Relaxed structures: amorphous Al0.5Ta0.5O1.22N0.52 on GaN

The learned potential PET-MAD made the insulator by melting and quenching. DFT then relaxed each cell, the stacks only partly.

A periodic stack with two interfaces, and hydrogen caps where the channel is cut (Al21Ga120H18N144O57Ta21), relaxed in r2SCAN:
381
Lattice="9.5674 5.5237 0 -9.5674 5.5237 0 0 0 45.8463" pbc="T T T"
Ga 1.551 2.749 0.036
Ga -3.216 5.491 0.003
Ga 3.191 5.478 0.027
Ga 1.561 8.22 0.018
Ga -6.459 5.53 0.132
Ga 9.477 5.504 0.06
N -3.198 7.35 0.546
N 6.324 7.294 0.511
N -4.828 4.58 0.635
N 1.547 4.591 0.591
N 1.518 10.084 0.612
N -0.039 1.833 0.659
N 3.132 1.84 0.696
N 4.751 4.528 0.683
N -1.659 4.568 0.672
N 7.924 4.58 0.677
N -0.017 7.33 0.669
N 3.17 7.357 0.667
Ga 6.372 7.35 2.541
Ga -0.005 1.845 2.602
Ga 3.184 1.853 2.623
Ga -4.781 4.596 2.598
Ga -1.597 4.601 2.593
Ga 1.584 4.607 2.565
Ga 4.784 4.594 2.599
Ga 7.961 4.596 2.597
Ga -3.186 7.367 2.551
Ga -0.005 7.358 2.587
Ga 3.187 7.366 2.601
Ga 1.577 10.114 2.595
N 0 0 3.237
N -4.784 2.762 3.237
N -1.595 2.762 3.237
N 1.595 2.762 3.237
N 4.784 2.762 3.237
N -6.378 5.524 3.237
N -3.189 5.524 3.237
N 0 5.524 3.237
N 3.189 5.524 3.237
N 6.378 5.524 3.237
N -1.595 8.286 3.237
N 1.595 8.286 3.237
Ga 0 0 5.194
Ga -4.784 2.762 5.194
Ga -1.595 2.762 5.194
Ga 1.595 2.762 5.194
Ga 4.784 2.762 5.194
Ga -6.378 5.524 5.194
Ga -3.189 5.524 5.194
Ga 0 5.524 5.194
Ga 3.189 5.524 5.194
Ga 6.378 5.524 5.194
Ga -1.595 8.286 5.194
Ga 1.595 8.286 5.194
N -3.189 1.841 5.835
N 0 1.841 5.835
N 3.189 1.841 5.835
N -7.973 4.603 5.835
N -4.784 4.603 5.835
N -1.595 4.603 5.835
N 1.595 4.603 5.835
N 4.784 4.603 5.835
N 7.973 4.603 5.835
N -3.189 7.365 5.835
N 0 7.365 5.835
N 3.189 7.365 5.835
Ga -3.189 1.841 7.792
Ga 0 1.841 7.792
Ga 3.189 1.841 7.792
Ga -7.973 4.603 7.792
Ga -4.784 4.603 7.792
Ga -1.595 4.603 7.792
Ga 1.595 4.603 7.792
Ga 4.784 4.603 7.792
Ga 7.973 4.603 7.792
Ga -3.189 7.365 7.792
Ga 0 7.365 7.792
Ga 3.189 7.365 7.792
N 0 0 8.432
N -4.784 2.762 8.432
N -1.595 2.762 8.432
N 1.595 2.762 8.432
N 4.784 2.762 8.432
N -6.378 5.524 8.432
N -3.189 5.524 8.432
N 0 5.524 8.432
N 3.189 5.524 8.432
N 6.378 5.524 8.432
N -1.595 8.286 8.432
N 1.595 8.286 8.432
Ga 0 0 10.389
Ga -4.784 2.762 10.389
Ga -1.595 2.762 10.389
Ga 1.595 2.762 10.389
Ga 4.784 2.762 10.389
Ga -6.378 5.524 10.389
Ga -3.189 5.524 10.389
Ga 0 5.524 10.389
Ga 3.189 5.524 10.389
Ga 6.378 5.524 10.389
Ga -1.595 8.286 10.389
Ga 1.595 8.286 10.389
N -3.189 1.841 11.029
N 0 1.841 11.029
N 3.189 1.841 11.029
N -7.973 4.603 11.029
N -4.784 4.603 11.029
N -1.595 4.603 11.029
N 1.595 4.603 11.029
N 4.784 4.603 11.029
N 7.973 4.603 11.029
N -3.189 7.365 11.029
N 0 7.365 11.029
N 3.189 7.365 11.029
H -3.189 1.841 12.049
H 0 1.841 12.049
H 3.189 1.841 12.049
H -7.973 4.603 12.049
H -1.595 4.603 12.049
H 4.784 4.603 12.049
H -3.189 7.365 12.049
H 0 7.365 12.049
H 3.189 7.365 12.049
H -3.189 1.841 16.009
H 0 1.841 16.009
H 3.189 1.841 16.009
H -7.973 4.603 16.009
H -1.595 4.603 16.009
H 4.784 4.603 16.009
H -3.189 7.365 16.009
H 0 7.365 16.009
H 3.189 7.365 16.009
N -3.189 1.841 17.029
N 0 1.841 17.029
N 3.189 1.841 17.029
N -7.973 4.603 17.029
N -4.784 4.603 17.029
N -1.595 4.603 17.029
N 1.595 4.603 17.029
N 4.784 4.603 17.029
N 7.973 4.603 17.029
N -3.189 7.365 17.029
N 0 7.365 17.029
N 3.189 7.365 17.029
Ga 0 0 17.669
Ga -4.784 2.762 17.669
Ga -1.595 2.762 17.669
Ga 1.595 2.762 17.669
Ga 4.784 2.762 17.669
Ga -6.378 5.524 17.669
Ga -3.189 5.524 17.669
Ga 0 5.524 17.669
Ga 3.189 5.524 17.669
Ga 6.378 5.524 17.669
Ga -1.595 8.286 17.669
Ga 1.595 8.286 17.669
N 0 0 19.626
N -4.784 2.762 19.626
N -1.595 2.762 19.626
N 1.595 2.762 19.626
N 4.784 2.762 19.626
N -6.378 5.524 19.626
N -3.189 5.524 19.626
N 0 5.524 19.626
N 3.189 5.524 19.626
N 6.378 5.524 19.626
N -1.595 8.286 19.626
N 1.595 8.286 19.626
Ga -3.189 1.841 20.266
Ga 0 1.841 20.266
Ga 3.189 1.841 20.266
Ga -7.973 4.603 20.266
Ga -4.784 4.603 20.266
Ga -1.595 4.603 20.266
Ga 1.595 4.603 20.266
Ga 4.784 4.603 20.266
Ga 7.973 4.603 20.266
Ga -3.189 7.365 20.266
Ga 0 7.365 20.266
Ga 3.189 7.365 20.266
N -3.189 1.841 22.223
N 0 1.841 22.223
N 3.189 1.841 22.223
N -7.973 4.603 22.223
N -4.784 4.603 22.223
N -1.595 4.603 22.223
N 1.595 4.603 22.223
N 4.784 4.603 22.223
N 7.973 4.603 22.223
N -3.189 7.365 22.223
N 0 7.365 22.223
N 3.189 7.365 22.223
Ga 0 0 22.863
Ga -4.784 2.762 22.863
Ga -1.595 2.762 22.863
Ga 1.595 2.762 22.863
Ga 4.784 2.762 22.863
Ga -6.378 5.524 22.863
Ga -3.189 5.524 22.863
Ga 0 5.524 22.863
Ga 3.189 5.524 22.863
Ga 6.378 5.524 22.863
Ga -1.595 8.286 22.863
Ga 1.595 8.286 22.863
N 0 0 24.82
N -4.784 2.762 24.82
N -1.595 2.762 24.82
N 1.595 2.762 24.82
N 4.784 2.762 24.82
N -6.378 5.524 24.82
N -3.189 5.524 24.82
N 0 5.524 24.82
N 3.189 5.524 24.82
N 6.378 5.524 24.82
N -1.595 8.286 24.82
N 1.595 8.286 24.82
Ga 1.573 4.595 25.439
Ga 4.806 4.593 25.429
Ga 3.191 7.377 25.425
Ga 0.013 1.845 25.462
Ga -3.177 1.852 25.47
Ga -7.963 4.618 25.461
Ga -4.784 4.626 25.485
Ga -1.6 4.612 25.471
Ga -6.362 7.361 25.512
Ga -3.178 7.355 25.523
Ga -0.005 7.371 25.455
Ga -1.59 10.126 25.496
N -3.121 1.913 27.447
N 0.081 1.866 27.408
N -7.943 4.648 27.385
N -1.564 4.639 27.4
N 1.565 4.619 27.387
N 4.859 4.619 27.352
N -4.774 4.659 27.421
N 0.019 7.409 27.388
N 3.223 7.385 27.38
N 7.997 4.634 27.492
N -6.29 7.393 27.481
N -3.119 7.351 27.517
Ga 3.202 5.499 27.801
Ga 0.054 0.038 28.037
Ga -4.756 2.837 27.963
Ga -1.478 2.825 28.038
Ga -0.001 5.586 28.039
Ga 1.623 8.332 27.968
Ga 1.679 2.799 28.091
Ga 6.404 5.582 28.081
Ga -4.678 8.328 28.102
Ga -6.374 5.538 28.228
Ga -3.157 5.477 28.224
Ga -1.535 8.303 28.154
O 3.274 5.292 29.633
O -0.767 3.101 29.81
O 1.331 8.437 29.779
O 0.292 0.235 29.9
O 1.997 2.85 29.934
O -0.326 5.878 29.873
O 4.471 8.318 29.876
O 5.119 3.174 29.975
N -3.145 4.929 30.049
N 6.161 5.896 29.956
N -6.437 5.215 30.08
O -1.457 8.354 30.064
Ta 4.491 6.509 30.547
Al -4.852 4.533 30.63
Al -1.418 4.611 30.604
Al 3.439 3.681 30.727
Al 1.479 10.106 30.706
Al 0.166 7.478 30.766
Al -2.949 8.606 31.039
Ta 0.355 1.942 31.103
Al 6.89 6.111 31.661
O 3.759 5.122 31.885
N -1.27 1.634 32.025
O 3.768 2.438 31.98
O 0.669 9.026 32.003
O -8.045 6.053 32.093
O -2.822 7.231 32.096
N 0.866 6.383 32.19
O 5.306 6.99 32.219
O 0.952 3.243 32.331
O 6.837 4.443 32.29
N -1.379 4.473 32.54
N -4.891 5.046 32.486
Ta -6.285 6.416 32.759
Ta -3.023 5.593 32.893
Ta 0.671 4.966 33.377
Ta 3.826 6.119 33.657
Ta 0.781 8.177 33.751
Ta -1.397 2.585 33.895
O -1.235 8.375 34.111
N 2.624 4.631 34.266
N 2.709 7.611 34.3
Ta 6.777 4.403 34.384
O 8.319 6.188 34.45
N 5.413 5.713 34.541
O -6.288 7.081 34.513
O -2.991 3.095 34.648
N -2.855 5.914 34.728
O 0.131 6.356 34.696
O -3.954 8.569 34.836
N -0.125 3.425 35.022
N 1.082 9.59 34.994
Al -1.456 6.982 35.233
Ta 3.629 3.351 35.351
Al -0.194 10.848 35.634
Al -3.461 4.458 35.733
O -5.206 4.163 35.932
Ta 2.806 8.728 36.12
O -1.819 9.968 36.143
O 4.443 4.491 36.723
O 0.46 1.008 36.75
N 2.4 3.114 36.837
Ta 0.536 3.389 36.892
O -1.066 7.54 36.897
O -2.665 4.721 37.235
N 0.937 5.248 37.295
N 3.374 7.138 37.279
Al -2.356 8.818 37.443
O 1.893 9.699 37.443
Ta 2.984 5.203 37.731
O -3.553 7.607 37.687
Al -0.116 6.552 38.037
Al -8.326 5.68 38.101
Al -3.044 6.069 38.254
O -0.39 3.143 38.661
Al 4.619 7.473 38.739
O 7.186 4.399 38.822
O 0.994 7.467 39.019
O -6.886 6.107 39.088
O -1.466 6.243 39.209
O 0 0.072 39.29
N -3.115 2.104 39.261
N 4.731 5.703 39.314
O 2.462 4.644 39.544
O -4.094 5.351 39.482
N 3.61 8.663 39.767
Ta -1.69 3.151 40.006
Ta 6.797 5.721 40.005
Ta -5.788 5.024 40.074
Ta 1.874 7.914 40.548
Ta 3.76 5.003 40.881
Al -9.2 5.399 40.932
Al -1.496 6.517 40.961
N -1.236 1.809 41.22
O 1.601 9.655 41.186
O -1.793 4.737 41.431
O 5.732 4.916 41.443
O 0.094 7.187 41.535
O -1.252 10.281 41.492
O 3.422 3.166 41.633
N 2.963 6.627 41.62
O -2.649 7.634 41.68
O 1.324 1.11 41.873
O -5.494 5.638 41.925
Ta -2.342 9.246 42.709
Ta 3.053 1.794 42.851
Ta -0.26 1.773 43.062
Al -1.765 4.642 43.281
Al 0.076 7.241 43.335
Al -5.067 4.702 43.436
Al 3.204 7.138 43.39
O 1.506 2.475 43.949
N -1.459 2.942 43.924
O -3.412 5.105 43.947
N -0.432 5.638 43.939
N -1.137 8.488 43.938
O 4.329 8.498 43.867
O 1.65 7.809 43.99
O -5.233 7.958 44.032
O -0.387 0.27 44.069
O 6.332 4.695 44.05
O -6.412 5.586 44.14
O 3.584 5.665 44.139
Ga -1.635 2.752 45.812
Ga 6.312 5.388 45.761
Ga -0.083 5.497 45.755
Ga -4.837 8.251 45.829
Ga -1.555 8.293 45.777
Ga 4.726 8.259 45.823

A periodic stack with two interfaces, and hydrogen caps where the channel is cut (Al21Ga120H18N144O57Ta21), relaxed in r2SCAN:
381
Lattice="9.5674 5.5237 0 -9.5674 5.5237 0 0 0 46.2358" pbc="T T T"
Ga -3.159 5.461 0.015
Ga 3.209 5.548 -0.004
Ga 6.379 5.464 0.009
Ga 9.553 5.517 0.002
Ga -6.394 5.563 0.045
Ga -4.775 8.266 0.045
Ga -1.57 2.71 0.054
Ga 1.619 2.781 0.078
N 0.036 1.82 0.65
N -7.983 4.62 0.649
N -4.802 4.599 0.597
N 6.364 7.326 0.644
N 0.051 7.362 0.578
N 3.228 7.393 0.648
N -1.573 10.073 0.633
N 3.193 1.849 0.708
N -1.562 4.556 0.678
N 1.609 4.623 0.667
N 4.78 4.6 0.655
N -3.172 7.309 0.657
Ga 0.006 1.838 2.604
Ga 3.191 1.844 2.625
Ga -7.978 4.606 2.596
Ga -4.786 4.601 2.579
Ga -1.587 4.598 2.607
Ga 1.596 4.611 2.6
Ga 4.781 4.606 2.595
Ga -3.186 7.357 2.594
Ga 0.008 7.366 2.564
Ga 3.196 7.37 2.59
Ga 6.37 7.358 2.591
Ga -1.591 10.117 2.587
N 0 0 3.237
N -4.784 2.762 3.237
N -1.595 2.762 3.237
N 1.595 2.762 3.237
N 4.784 2.762 3.237
N -6.378 5.524 3.237
N -3.189 5.524 3.237
N 0 5.524 3.237
N 3.189 5.524 3.237
N 6.378 5.524 3.237
N -1.595 8.286 3.237
N 1.595 8.286 3.237
Ga 0 0 5.194
Ga -4.784 2.762 5.194
Ga -1.595 2.762 5.194
Ga 1.595 2.762 5.194
Ga 4.784 2.762 5.194
Ga -6.378 5.524 5.194
Ga -3.189 5.524 5.194
Ga 0 5.524 5.194
Ga 3.189 5.524 5.194
Ga 6.378 5.524 5.194
Ga -1.595 8.286 5.194
Ga 1.595 8.286 5.194
N -3.189 1.841 5.835
N 0 1.841 5.835
N 3.189 1.841 5.835
N -7.973 4.603 5.835
N -4.784 4.603 5.835
N -1.595 4.603 5.835
N 1.595 4.603 5.835
N 4.784 4.603 5.835
N 7.973 4.603 5.835
N -3.189 7.365 5.835
N 0 7.365 5.835
N 3.189 7.365 5.835
Ga -3.189 1.841 7.792
Ga 0 1.841 7.792
Ga 3.189 1.841 7.792
Ga -7.973 4.603 7.792
Ga -4.784 4.603 7.792
Ga -1.595 4.603 7.792
Ga 1.595 4.603 7.792
Ga 4.784 4.603 7.792
Ga 7.973 4.603 7.792
Ga -3.189 7.365 7.792
Ga 0 7.365 7.792
Ga 3.189 7.365 7.792
N 0 0 8.432
N -4.784 2.762 8.432
N -1.595 2.762 8.432
N 1.595 2.762 8.432
N 4.784 2.762 8.432
N -6.378 5.524 8.432
N -3.189 5.524 8.432
N 0 5.524 8.432
N 3.189 5.524 8.432
N 6.378 5.524 8.432
N -1.595 8.286 8.432
N 1.595 8.286 8.432
Ga 0 0 10.389
Ga -4.784 2.762 10.389
Ga -1.595 2.762 10.389
Ga 1.595 2.762 10.389
Ga 4.784 2.762 10.389
Ga -6.378 5.524 10.389
Ga -3.189 5.524 10.389
Ga 0 5.524 10.389
Ga 3.189 5.524 10.389
Ga 6.378 5.524 10.389
Ga -1.595 8.286 10.389
Ga 1.595 8.286 10.389
N -3.189 1.841 11.029
N 0 1.841 11.029
N 3.189 1.841 11.029
N -7.973 4.603 11.029
N -4.784 4.603 11.029
N -1.595 4.603 11.029
N 1.595 4.603 11.029
N 4.784 4.603 11.029
N 7.973 4.603 11.029
N -3.189 7.365 11.029
N 0 7.365 11.029
N 3.189 7.365 11.029
H -3.189 1.841 12.049
H 0 1.841 12.049
H 3.189 1.841 12.049
H -7.973 4.603 12.049
H -1.595 4.603 12.049
H 4.784 4.603 12.049
H -3.189 7.365 12.049
H 0 7.365 12.049
H 3.189 7.365 12.049
H -3.189 1.841 16.009
H 0 1.841 16.009
H 3.189 1.841 16.009
H -7.973 4.603 16.009
H -1.595 4.603 16.009
H 4.784 4.603 16.009
H -3.189 7.365 16.009
H 0 7.365 16.009
H 3.189 7.365 16.009
N -3.189 1.841 17.029
N 0 1.841 17.029
N 3.189 1.841 17.029
N -7.973 4.603 17.029
N -4.784 4.603 17.029
N -1.595 4.603 17.029
N 1.595 4.603 17.029
N 4.784 4.603 17.029
N 7.973 4.603 17.029
N -3.189 7.365 17.029
N 0 7.365 17.029
N 3.189 7.365 17.029
Ga 0 0 17.669
Ga -4.784 2.762 17.669
Ga -1.595 2.762 17.669
Ga 1.595 2.762 17.669
Ga 4.784 2.762 17.669
Ga -6.378 5.524 17.669
Ga -3.189 5.524 17.669
Ga 0 5.524 17.669
Ga 3.189 5.524 17.669
Ga 6.378 5.524 17.669
Ga -1.595 8.286 17.669
Ga 1.595 8.286 17.669
N 0 0 19.626
N -4.784 2.762 19.626
N -1.595 2.762 19.626
N 1.595 2.762 19.626
N 4.784 2.762 19.626
N -6.378 5.524 19.626
N -3.189 5.524 19.626
N 0 5.524 19.626
N 3.189 5.524 19.626
N 6.378 5.524 19.626
N -1.595 8.286 19.626
N 1.595 8.286 19.626
Ga -3.189 1.841 20.266
Ga 0 1.841 20.266
Ga 3.189 1.841 20.266
Ga -7.973 4.603 20.266
Ga -4.784 4.603 20.266
Ga -1.595 4.603 20.266
Ga 1.595 4.603 20.266
Ga 4.784 4.603 20.266
Ga 7.973 4.603 20.266
Ga -3.189 7.365 20.266
Ga 0 7.365 20.266
Ga 3.189 7.365 20.266
N -3.189 1.841 22.223
N 0 1.841 22.223
N 3.189 1.841 22.223
N -7.973 4.603 22.223
N -4.784 4.603 22.223
N -1.595 4.603 22.223
N 1.595 4.603 22.223
N 4.784 4.603 22.223
N 7.973 4.603 22.223
N -3.189 7.365 22.223
N 0 7.365 22.223
N 3.189 7.365 22.223
Ga 0 0 22.863
Ga -4.784 2.762 22.863
Ga -1.595 2.762 22.863
Ga 1.595 2.762 22.863
Ga 4.784 2.762 22.863
Ga -6.378 5.524 22.863
Ga -3.189 5.524 22.863
Ga 0 5.524 22.863
Ga 3.189 5.524 22.863
Ga 6.378 5.524 22.863
Ga -1.595 8.286 22.863
Ga 1.595 8.286 22.863
N 0 0 24.82
N -4.784 2.762 24.82
N -1.595 2.762 24.82
N 1.595 2.762 24.82
N 4.784 2.762 24.82
N -6.378 5.524 24.82
N -3.189 5.524 24.82
N 0 5.524 24.82
N 3.189 5.524 24.82
N 6.378 5.524 24.82
N -1.595 8.286 24.82
N 1.595 8.286 24.82
Ga -0.005 1.844 25.432
Ga -4.779 4.607 25.426
Ga 1.59 10.124 25.415
Ga 3.189 1.853 25.452
Ga -1.587 4.608 25.49
Ga 1.595 4.616 25.463
Ga 4.777 4.615 25.475
Ga -3.178 7.372 25.482
Ga -0.014 7.364 25.482
Ga 3.189 7.358 25.48
Ga 6.378 7.359 25.461
Ga -1.61 10.112 25.521
N -4.79 4.637 27.35
N 1.579 10.135 27.327
N -0.033 1.858 27.354
N 3.175 1.877 27.421
N 1.593 4.629 27.38
N 4.755 4.636 27.408
N -3.178 7.38 27.43
N -0.026 7.368 27.41
N 6.359 7.369 27.412
N -1.598 4.614 27.476
N 7.924 4.579 27.529
N 3.191 7.373 27.457
Ga -6.406 5.542 27.908
Ga -0.012 0.011 27.987
Ga -4.793 2.816 27.997
Ga -1.613 2.759 28.009
Ga 1.559 2.801 27.97
Ga 4.793 2.791 28.01
Ga -3.208 5.544 28.025
Ga 1.568 8.299 27.962
Ga 0.029 5.535 28.145
Ga 6.315 5.537 28.117
Ga 3.152 5.523 28.152
Ga -1.586 8.233 28.258
O 1.214 2.874 29.787
O 5.009 2.975 29.831
O -4.459 3.126 29.822
O -6.367 5.322 29.752
N -9.253 5.674 29.817
O 1.413 8.463 29.806
O -1.711 2.437 29.919
O -3.493 5.594 29.884
N 3.135 5.289 30.034
N 0.312 5.647 29.977
O 5.931 5.828 29.973
N -1.501 7.791 30.148
Al -3.351 1.967 30.57
Al -4.947 4.731 30.658
Ta -7.972 4.691 30.843
Al 0.286 7.401 30.804
Ta -0.003 1.897 30.867
Ta 4.514 4.411 30.989
Ta -2.783 6.9 31.241
Ta 1.456 4.913 31.305
O -6.143 3.889 31.791
O -4.643 5.94 32.028
O -1.471 0.979 32.112
O 3.143 3.77 32.117
N 0.459 9.111 32.07
N 0.409 3.282 32.249
N -8.414 6.181 32.192
O -3.787 2.387 32.297
N 1.243 6.514 32.34
N -3.676 8.308 32.295
O 5.318 5.471 32.626
O -1.896 6.048 32.66
Al -5.299 3.075 33.063
Al 6.665 6.598 33.209
Ta -0.273 10.618 33.195
Al 1.276 8.022 33.382
Al 5.993 4.096 33.476
Ta -4.809 7.161 33.548
Ta 1.197 2.166 33.659
O 7.468 4.905 33.817
O -6.609 7.091 34.081
O 2.846 8.253 34.226
O -4.555 3.719 34.504
Al -2.082 5.745 34.453
O 0.319 9.129 34.534
N 0.034 0.913 34.651
O -3.782 6.211 34.695
N 5.072 3.339 34.8
O 0.971 3.557 34.976
O 6.781 7.099 34.984
O -1.258 7.1 35.248
O -1.948 4.289 35.405
Al -3.275 3.201 35.614
Al -5.951 3.623 35.66
Al 8.163 6.27 35.909
Ta -0.587 8.521 36.201
O -6.23 5.189 36.415
Ta 5.654 3.836 36.498
N 7.64 4.442 36.455
Ta 0.625 3.09 36.743
O -4.678 3.066 36.898
O 1.311 8.61 36.872
N 4.284 4.933 37.149
N 2.252 2.266 37.199
N -0.84 1.866 37.279
Ta -5.896 6.65 37.514
N -4.093 7.635 37.455
O 1.05 4.748 37.556
N -0.741 7.566 37.987
Ta 2.801 5.164 38.271
O 3.081 7.07 38.264
Ta -2.556 7.222 38.622
Al 4.279 8.37 38.593
Ta 1.139 8.015 38.726
Al -0.955 1.587 39.112
N -2.906 5.508 39.168
O 2.77 9.242 39.229
O -6.22 6.184 39.282
O 1.229 6.348 39.671
O 0.592 1.012 39.825
O -1.053 3.198 39.817
O 3.256 4.203 39.758
N 0.338 9.44 39.848
N -3.962 2.766 39.855
N 7.323 5.946 39.881
O -2.701 8.52 39.975
Ta -7.705 5.267 40.226
Ta -2.616 4.034 40.303
Ta -1.496 9.872 40.495
Al 5.948 6.809 41
Al 3.321 3.75 41.445
Al 1.009 6.108 41.386
O -0.674 6.089 41.757
O 4.397 6.787 41.878
O 2.988 2.163 42.025
O 4.971 4.16 42.005
O -7.672 4.956 42.038
O 1.847 4.682 42.058
O -2.653 4.318 42.215
O 1.791 7.442 42.193
O 7.948 4.59 42.336
N -3.188 7.198 42.326
O -2.607 1.665 42.404
Ta -1.936 6.16 43.168
Ta 3.293 7.314 43.3
Ta -3.515 8.824 43.283
Al -2.964 3.136 43.563
Al 7.858 6.067 43.565
Al 3.126 1.975 43.72
Al -8.004 4.808 43.748
Al 1.555 4.663 43.816
O -4.649 2.716 44.26
O -0.028 10.992 44.315
O 6.613 5.084 44.436
O 0.004 5.318 44.366
N 2.932 5.801 44.373
O -1.793 7.791 44.392
N -4.878 8.186 44.429
O 2.09 8.76 44.428
O -1.716 2.236 44.515
O 1.821 3.019 44.458
O -2.898 4.927 44.486
O -6.781 5.901 44.456
Ga -4.759 2.759 46.194
Ga 0 5.497 46.219
Ga -1.586 8.219 46.203
Ga 1.658 8.312 46.225
